Relaxed structures: Fm-3m Au(100) on C2/c Ba2ZnO3(001)

4 cells of Au(100) on 1 of Ba2ZnO3(001), with [01-1] along [100]; the film is strained by −0.2% and −2.6% in the plane and +2.1% along its normal. The learned potential PET-MAD placed the film on the substrate, for up to three pairs of terminations. DFT then relaxed up to 6 Å on each side of the interface, with the rest of the substrate held and the rest of the film rigid, and the same atoms of each slab alone.

The interface (Au24Ba12O18Zn6), relaxed in r2SCAN+rVV10:
60
Lattice="5.8028 0 0 2.9014 5.6641 0 0 0 44.8" pbc="T T F"
O 6.508 4.355 7.16
Ba 3.178 4.28 7.475
O 2.915 1.947 8.323
Zn 3.253 0.021 8.493
Ba 6.131 2.322 8.534
O 7.809 5.615 9.618
O 4.865 4.572 9.652
Zn 3.605 5.649 10.737
Ba 3.586 2.306 10.922
O 6.758 1.919 11.135
Ba 6.494 4.479 11.844
O 3.439 4.546 12.379
O 3.748 1.118 13.241
Ba 0.7 1.177 13.753
O 6.205 3.725 14.476
Ba 3.605 3.339 14.724
Zn 6.495 5.641 14.857
O 2.332 1.077 15.943
O 8.135 5.631 15.943
Zn 3.972 5.641 17.03
Ba 6.862 3.339 17.163
O 4.263 3.725 17.411
Ba 3.964 1.177 18.134
O 0.917 1.118 18.646
O 7.029 4.546 19.508
Ba 3.964 4.479 20.047
O 3.725 1.931 20.76
Ba 6.862 2.312 20.948
Zn 3.956 0.006 21.138
O 5.577 4.588 22.223
O 8.46 5.647 22.278
Zn 1.43 0.078 23.36
O 1.769 1.973 23.474
Ba 4.327 2.258 23.451
Ba 7.234 4.294 24.308
O 4.084 4.424 24.756
Au 4.003 4.59 26.944
Au 3.983 1.698 27.077
Au 1.064 1.785 27.093
Au 6.867 4.59 27.329
Au 2.476 0.331 29.215
Au 5.475 0.321 29.206
Au 5.388 3.149 29.209
Au 2.571 3.15 29.19
Au 3.975 1.716 31.284
Au 1.073 1.755 31.294
Au 3.973 4.561 31.312
Au 6.878 4.568 31.285
Au 2.523 0.316 33.378
Au 5.424 0.316 33.378
Au 2.523 3.148 33.378
Au 5.424 3.148 33.378
Au 1.067 1.725 35.493
Au 3.969 1.725 35.493
Au 3.969 4.557 35.493
Au 6.87 4.557 35.493
Au 2.519 0.31 37.589
Au 5.421 0.31 37.589
Au 2.519 3.143 37.589
Au 5.421 3.143 37.589

The strained slab of Fm-3m Au(100) alone (Au24), relaxed in r2SCAN+rVV10:
24
Lattice="5.8028 0 0 2.9014 5.6641 0 0 0 24" pbc="T T F"
Au 1.075 1.731 6.821
Au 3.977 1.731 6.821
Au 3.976 4.563 6.821
Au 6.878 4.563 6.821
Au 2.524 0.314 8.882
Au 5.425 0.314 8.882
Au 2.524 3.146 8.882
Au 5.426 3.146 8.882
Au 1.071 1.73 10.967
Au 3.972 1.73 10.967
Au 3.972 4.562 10.967
Au 6.874 4.562 10.967
Au 2.519 0.312 13.05
Au 5.421 0.312 13.05
Au 2.519 3.145 13.05
Au 5.421 3.145 13.05
Au 1.064 1.721 15.166
Au 3.965 1.721 15.166
Au 3.965 4.553 15.166
Au 6.867 4.553 15.166
Au 2.516 0.307 17.261
Au 5.418 0.307 17.261
Au 2.516 3.139 17.261
Au 5.418 3.139 17.261
